Relaxed point defects in La4W3Mg3O18 (C2)

Each is one defect in a periodic cell, named by the atoms that it adds and removes. Nearby atoms may have rearranged, and its site needn't be the most stable one. Unless it was free, the lattice is the bulk crystal's, which may come from another functional.

Cd in place of one La atom (CdLa15Mg12O72W12, charge -1), loosely relaxed in r2SCAN:
112
Lattice="-0.0175 7.8265 7.9179 -0.0175 -7.8265 7.9179 11.8126 3.9133 -0.0034" pbc="T T T"
O 3.822 0.145 1.754
W 2.034 0.015 1.911
O 1.624 1.907 1.908
Mg 9.779 3.924 1.932
O 7.762 3.977 1.944
O 9.812 1.874 2.237
O 5.932 2.027 2.207
O 0.028 -0.177 2.348
O 10.226 -0.184 3.85
O 5.587 -0.022 3.88
O 2.25 0.23 3.865
La 7.74 1.986 3.924
La -0.004 -2.085 3.97
La 4.061 -1.94 3.966
La 4.126 1.89 3.955
O 6.209 3.888 4.029
O 9.54 4.17 4.03
La 11.784 5.721 3.958
La 7.675 5.804 3.964
O 1.569 3.735 4.061
O 7.773 -0.067 5.425
O 7.774 7.768 5.437
O 11.766 3.767 5.5
O 3.839 -4.019 5.57
O 2.05 -2.033 5.592
O 9.747 2.03 5.564
O 3.837 3.81 5.594
O 5.855 -1.893 5.69
O 5.981 1.858 5.69
O 1.985 5.786 5.679
O 5.864 5.936 5.707
Mg 9.731 7.807 5.944
W 2.048 -3.882 6.029
O 10.174 -2.008 6.005
Mg 2.008 -0.041 5.995
Mg 9.736 0.018 5.952
O 4.03 0.057 5.97
W 2.04 3.9 6.011
W 9.773 3.871 6.002
Mg 5.898 -3.929 6.074
W 5.893 -0.015 6.09
O 1.697 2.012 6.057
Mg 5.914 3.893 6.074
O 10.141 5.78 6.056
W 5.89 7.817 6.097
O 7.987 4.033 6.164
O 0.017 -3.629 6.313
O 0.006 4.09 6.253
O 10.263 -3.991 7.836
O 2.166 -3.838 7.832
O 6.176 -0.029 7.817
O 10.317 3.691 7.814
O 2.06 4.05 7.834
O 6.182 7.806 7.822
La -0.017 -5.711 7.918
Cd -0.017 -2.007 7.917
La -0.015 1.995 7.916
La 11.794 9.739 7.909
O 5.595 -3.927 8.012
O 1.469 -0.219 8.013
O 9.609 0.081 7.996
O 5.605 3.876 8.007
O 1.509 7.755 7.994
O 9.718 7.97 7.995
O 11.763 0.282 9.514
O 11.772 8.004 9.574
W 5.878 -3.918 9.739
O 3.796 0.119 9.669
W 5.894 3.897 9.733
O 10.136 -1.855 9.825
W 2.009 -0.042 9.826
Mg 5.873 -0.019 9.756
W 9.728 0.029 9.798
O 1.643 1.866 9.776
Mg 9.776 3.871 9.829
O 10.08 5.926 9.766
Mg 5.872 7.812 9.753
W 9.738 7.813 9.817
Mg 2.04 -3.895 9.88
Mg 2.047 3.894 9.886
O 7.755 3.965 9.853
O 5.796 -2.048 10.145
O 5.92 2.019 10.131
O 5.805 5.772 10.124
O 1.984 5.957 10.109
O 9.731 1.878 10.239
O 7.941 7.724 10.234
O 2.03 -1.884 10.263
O 0.016 -0.145 10.327
O 7.938 -0.107 10.259
O 4.003 -3.969 10.408
O 4.006 3.857 10.391
O 10.22 -0.168 11.792
O 5.566 -0.016 11.811
O 2.241 0.252 11.802
La 4.041 -1.92 11.907
La -0.007 1.807 11.868
La 11.775 1.829 11.861
La 4.098 1.893 11.863
La 7.719 1.972 11.86
O 6.195 3.891 11.938
La 7.653 5.806 11.871
O 1.541 3.75 11.955
O 9.529 4.149 11.962
O 11.749 3.735 13.481
O 5.958 1.864 13.62
O 9.771 2.044 13.633
Mg 1.994 0.01 13.897
O 4.009 0.054 13.9
O 1.623 2.058 13.919
W 9.742 3.927 13.918
O 7.952 4.061 14.07

Cd in place of one La atom (CdLa15Mg12O72W12, charge +1), loosely relaxed in r2SCAN:
112
Lattice="-0.0175 7.8265 7.9179 -0.0175 -7.8265 7.9179 11.8126 3.9133 -0.0034" pbc="T T T"
O 3.827 -0.044 1.646
O 1.644 1.876 1.84
W 2.07 0.008 1.898
Mg 9.752 3.893 1.924
O 7.728 3.945 1.96
O 6.085 1.837 2.1
O 9.794 1.85 2.208
O 0.006 -0.163 2.328
O 4.05 3.706 2.539
O 5.615 1.081 3.309
O 2.244 0.278 3.843
O 10.214 -0.145 3.878
La 11.794 1.851 3.941
La 11.8 5.718 3.935
La 3.946 -1.967 4
La 7.782 2.036 3.954
O 1.565 3.744 4.049
O 6.238 3.826 4
O 9.562 4.101 4.031
La 7.719 5.783 3.963
Cd 3.776 2.023 4.098
O 7.731 -0.073 5.372
O 7.786 7.746 5.391
O 5.839 -1.784 5.468
O 3.849 -3.984 5.603
O 11.769 3.745 5.556
O 3.83 3.776 5.607
O 5.864 5.905 5.586
O 1.994 -2.022 5.678
O 4.147 0.131 5.674
O 9.796 2.029 5.733
O 1.99 5.779 5.656
Mg 9.732 -0.019 5.93
W 2.041 -3.927 6.032
O 10.123 -2.036 5.967
Mg 2.057 0.017 5.955
O 6.146 1.86 5.971
W 2.028 3.896 6.029
W 9.763 3.914 6.007
O 10.156 5.797 5.99
W 5.904 7.791 6.044
Mg 9.732 7.802 5.954
Mg 5.9 -3.938 6.103
O 1.664 2.021 6.056
Mg 5.888 3.89 6.087
O 7.978 4.066 6.134
W 5.964 0.05 6.18
O 0.026 -3.748 6.251
O 0.01 4.104 6.257
O 6.268 7.648 7.745
O 10.25 -4.001 7.836
O 2.086 -3.758 7.846
O 10.275 3.827 7.838
O 2.06 4.061 7.847
La -0.002 -2.022 7.922
La 11.778 -1.917 7.92
O 6.119 -0.24 7.885
La 11.789 5.94 7.935
O 1.555 -0.106 7.99
O 9.705 0.097 7.983
O 1.482 7.714 7.99
O 9.713 7.886 8.013
La 11.78 9.711 7.972
O 5.597 -3.966 8.076
O 5.595 4.065 8.055
O 11.762 0.179 9.581
Mg 5.867 7.668 9.595
O 11.766 7.976 9.602
O 3.821 0.151 9.684
W 5.838 -3.857 9.818
O 10.066 -1.896 9.818
W 2.042 -0.011 9.831
Mg 5.861 0.01 9.794
W 9.724 -0.014 9.809
O 1.636 1.878 9.835
W 5.88 3.93 9.777
Mg 9.755 3.889 9.846
W 9.707 7.788 9.839
Mg 2.07 -3.961 9.901
Mg 2.041 3.901 9.897
O 7.737 4.054 9.871
O 10.106 5.911 9.863
O 5.92 2.06 10.043
O 5.734 -2.047 10.144
O 2.027 -1.894 10.138
O 9.769 1.867 10.13
O 0.028 -0.195 10.244
O 7.924 -0.117 10.228
O 1.921 5.95 10.167
O 7.928 7.65 10.262
O 3.996 3.882 10.429
O 5.778 5.836 10.358
O 10.189 -0.151 11.774
O 5.571 0.029 11.795
O 2.236 0.205 11.801
La -0.013 1.821 11.869
La 11.78 1.828 11.874
La 4.097 1.908 11.89
La 7.728 1.953 11.855
La 7.73 5.707 11.893
La 3.978 -1.918 11.962
O 1.585 3.763 11.978
O 6.2 3.792 11.964
O 9.544 4.037 11.952
O 11.742 3.761 13.488
O 5.953 1.836 13.672
O 9.769 2.017 13.667
Mg 2 -0.023 13.917
O 4.019 -0.013 13.873
W 9.732 3.89 13.923
O 1.719 2.025 13.954
O 7.943 4.071 14.067

Cd in place of one La atom (CdLa15Mg12O72W12, atomic moments summing to 0.9 μB), loosely relaxed in r2SCAN:
112
Lattice="-0.0175 7.8265 7.9179 -0.0175 -7.8265 7.9179 11.8126 3.9133 -0.0034" pbc="T T T"
O 3.844 0.053 1.651
O 1.612 1.9 1.835
W 2.089 0.045 1.915
O 7.747 3.95 1.922
Mg 9.776 3.895 1.935
O 5.952 1.969 2.194
O 9.79 1.869 2.259
O 0.045 -0.154 2.38
O 4.017 3.785 2.532
O 10.215 -0.176 3.866
O 5.612 0.098 3.86
O 2.367 0.362 3.854
La 11.79 1.829 3.939
Cd 4.169 1.962 3.92
La 7.724 1.959 3.944
La 7.67 5.787 3.949
La 3.981 -1.928 3.967
La -0.004 1.812 3.951
O 1.519 3.775 4.048
O 6.26 3.852 4.019
O 9.544 4.129 4.031
O 7.765 -0.075 5.415
O 7.776 7.74 5.427
O 5.861 -1.855 5.529
O 3.82 3.724 5.546
O 11.774 3.73 5.542
O 3.844 -3.997 5.58
O 1.986 -2.028 5.629
O 5.839 5.915 5.632
O 9.786 2.03 5.696
O 2.013 5.774 5.662
O 5.988 1.851 5.761
Mg 9.719 -0.02 5.935
Mg 9.731 7.805 5.942
W 2.042 -3.918 6.001
O 10.15 -2.035 5.999
Mg 2.048 0.027 5.957
W 2.043 3.874 5.98
W 9.746 3.908 5.987
O 10.158 5.793 6.005
Mg 5.899 -3.924 6.069
O 4.048 -0.036 6.053
W 5.879 0.011 6.123
O 1.592 2.026 6.051
Mg 5.876 3.881 6.064
W 5.896 7.803 6.075
O 0.014 -3.731 6.231
O 7.966 4.043 6.156
O -0.009 4.135 6.24
O 10.258 -4.025 7.833
O 2.065 -3.756 7.823
O 6.227 -0.123 7.829
O 10.271 3.81 7.824
O 2.056 4.053 7.814
O 6.193 7.713 7.797
La -0.008 -2.018 7.905
La 11.789 -1.91 7.903
La 0.025 5.805 7.911
La 11.784 5.94 7.917
O 5.588 -3.916 8.028
O 1.522 -0.097 7.991
O 9.721 0.133 7.988
O 5.601 3.991 8.026
O 1.51 7.731 7.999
O 9.712 7.95 8.001
O 11.763 0.205 9.588
O 11.771 8.02 9.593
Mg 5.87 -0.029 9.75
O 3.818 0.139 9.675
Mg 5.871 7.79 9.71
W 5.867 -3.937 9.763
O 10.089 -1.892 9.792
W 2.034 -0.005 9.825
W 9.733 -0.013 9.812
O 1.633 1.886 9.818
W 5.892 3.912 9.753
Mg 9.758 3.896 9.839
O 10.093 5.935 9.819
W 9.726 7.816 9.822
Mg 2.066 -3.948 9.899
Mg 2.052 3.908 9.877
O 7.75 4.021 9.86
O 5.917 2.039 10.048
O 2.003 -1.884 10.129
O 5.756 -2.077 10.165
O 0.014 -0.179 10.246
O 7.933 -0.122 10.221
O 9.76 1.871 10.166
O 1.978 5.981 10.186
O 7.936 7.7 10.236
O 5.797 5.806 10.258
O 4.002 3.878 10.409
O 10.186 -0.167 11.775
O 5.604 0.027 11.786
O 2.219 0.218 11.788
La 7.707 1.942 11.846
La 4.014 -1.94 11.91
La -0.024 1.807 11.867
La 11.772 1.83 11.875
La 4.115 1.889 11.867
O 6.205 3.805 11.94
La 7.712 5.762 11.876
O 1.57 3.745 11.955
O 9.559 4.11 11.952
O 11.751 3.732 13.504
O 9.739 2.031 13.608
O 5.963 1.847 13.667
Mg 2.012 -0.018 13.901
O 4.014 0.034 13.857
O 1.689 2.03 13.936
W 9.727 3.9 13.918
O 7.944 4.076 14.067
